Relaxed structures: Si/Si0.5Ge0.4375Sn0.0625 on Si0.625Ge0.375(001)

Each layer is strained to the substrate's lattice, and an alloy is one quasirandom cell.

Bulk Si0.5Ge0.4375Sn0.0625, strained in its (001) plane (14 Ge, 16 Si and 2 Sn atoms), relaxed in r2SCAN+rVV10:
32
Lattice="7.798 0 0 0 7.798 0 0 0 11.2916" pbc="T T T"
Ge 4.001 0.032 0.638
Ge 7.692 0.033 0.637
Ge 0.021 3.86 0.767
Si 3.883 3.86 0.764
Si 5.847 0.046 2.128
Si 1.981 3.885 2.144
Si 5.822 3.856 2.117
Sn 1.947 0.014 2.168
Si 5.84 1.96 3.531
Ge 5.839 5.844 3.476
Si 1.956 2.091 3.621
Si 1.958 5.712 3.565
Si 3.907 1.985 4.929
Si 7.787 2.012 4.903
Ge 0.02 5.782 4.924
Ge 3.876 5.813 4.952
Ge 0.088 0.035 6.24
Si 3.812 0.035 6.242
Si 3.915 3.865 6.35
Si 7.78 3.863 6.349
Ge 1.949 3.854 7.732
Ge 5.847 3.909 7.733
Ge 1.981 0.049 7.755
Sn 5.824 7.795 7.764
Si 1.957 1.962 9.211
Si 5.841 5.734 9.217
Ge 1.957 5.841 9.155
Ge 5.843 2.069 9.274
Si 0.026 1.984 10.579
Si 3.873 2.009 10.604
Ge 3.923 5.779 10.611
Ge 7.773 5.806 10.584

A superlattice of the two layers (20 Ge, 73 Si and 3 Sn atoms), relaxed in r2SCAN:
96
Lattice="7.798 0 0 0 7.798 0 0 0 33.044" pbc="T T T"
Si 3.902 0.025 0.648
Si 7.797 0.024 0.636
Si 3.93 3.867 0.688
Si 7.768 3.866 0.687
Si 1.948 0.011 1.986
Si 5.852 0.007 1.991
Si 1.95 3.884 1.994
Si 5.849 3.889 2.046
Si 1.949 5.849 3.326
Si 5.85 5.859 3.348
Si 1.949 1.946 3.351
Si 5.85 1.936 3.365
Si 0.003 1.944 4.698
Si 3.896 1.944 4.697
Si 0.004 5.852 4.684
Si 3.895 5.852 4.682
Si 0 3.901 6.031
Si 3.899 3.901 6.03
Si 0.003 7.795 6.036
Si 3.896 7.794 6.036
Si 1.949 3.901 7.375
Si 5.849 3.901 7.376
Si 1.949 7.797 7.375
Si 5.848 7.796 7.376
Si 1.949 1.946 8.715
Si 5.848 1.949 8.721
Si 1.949 5.853 8.716
Si 5.848 5.85 8.722
Si 0.004 1.946 10.064
Si 3.894 1.947 10.061
Si 0.004 5.855 10.062
Si 3.894 5.853 10.059
Si 0.002 -0.001 11.419
Si 3.896 -0.001 11.411
Si 0.011 3.902 11.393
Si 3.886 3.902 11.392
Si 5.847 3.904 12.703
Si 5.843 0 12.759
Si 1.949 3.905 12.757
Si 1.954 7.796 12.769
Si 1.952 1.957 14.105
Si 5.844 1.983 14.062
Si 1.952 5.846 14.123
Si 5.844 5.82 14.073
Si 3.918 1.995 15.427
Si 7.776 1.975 15.409
Si 3.923 5.81 15.449
Si 7.772 5.831 15.43
Ge 4.005 0.014 16.759
Ge 7.686 0.014 16.757
Si 3.908 3.892 16.841
Ge 7.789 3.892 16.851
Si 1.981 3.89 18.213
Si 5.818 3.872 18.232
Sn 1.946 0.017 18.283
Si 5.846 0.038 18.25
Si 5.838 1.965 19.634
Ge 5.838 5.845 19.603
Si 1.956 2.107 19.714
Si 1.958 5.703 19.662
Si 3.904 1.991 21.031
Si 7.789 2.02 21.004
Ge 0.026 5.78 21.034
Ge 3.869 5.811 21.065
Ge 0.09 0.04 22.346
Si 3.809 0.04 22.348
Si 3.914 3.863 22.461
Si 7.781 3.862 22.46
Ge 1.95 3.851 23.843
Ge 5.848 3.906 23.845
Ge 1.982 0.053 23.866
Sn 5.822 7.793 23.876
Si 1.958 1.964 25.324
Si 5.841 5.727 25.333
Ge 1.958 5.839 25.264
Ge 5.843 2.07 25.391
Si 0.031 1.986 26.693
Si 3.869 2.013 26.722
Ge 3.92 5.769 26.729
Ge 7.777 5.799 26.699
Ge 4.001 0.031 28.036
Ge 7.695 0.032 28.034
Ge 0.034 3.855 28.184
Si 3.873 3.856 28.189
Si 5.848 0.047 29.518
Si 5.828 3.848 29.519
Sn 1.949 0.007 29.568
Si 1.978 3.88 29.599
Si 5.846 1.952 30.932
Ge 5.845 5.844 30.857
Si 1.955 5.731 31.004
Si 1.955 2.057 31.057
Si 3.926 1.965 32.341
Si 7.773 1.97 32.333
Ge 7.791 5.819 32.342
Ge 3.908 5.826 32.352
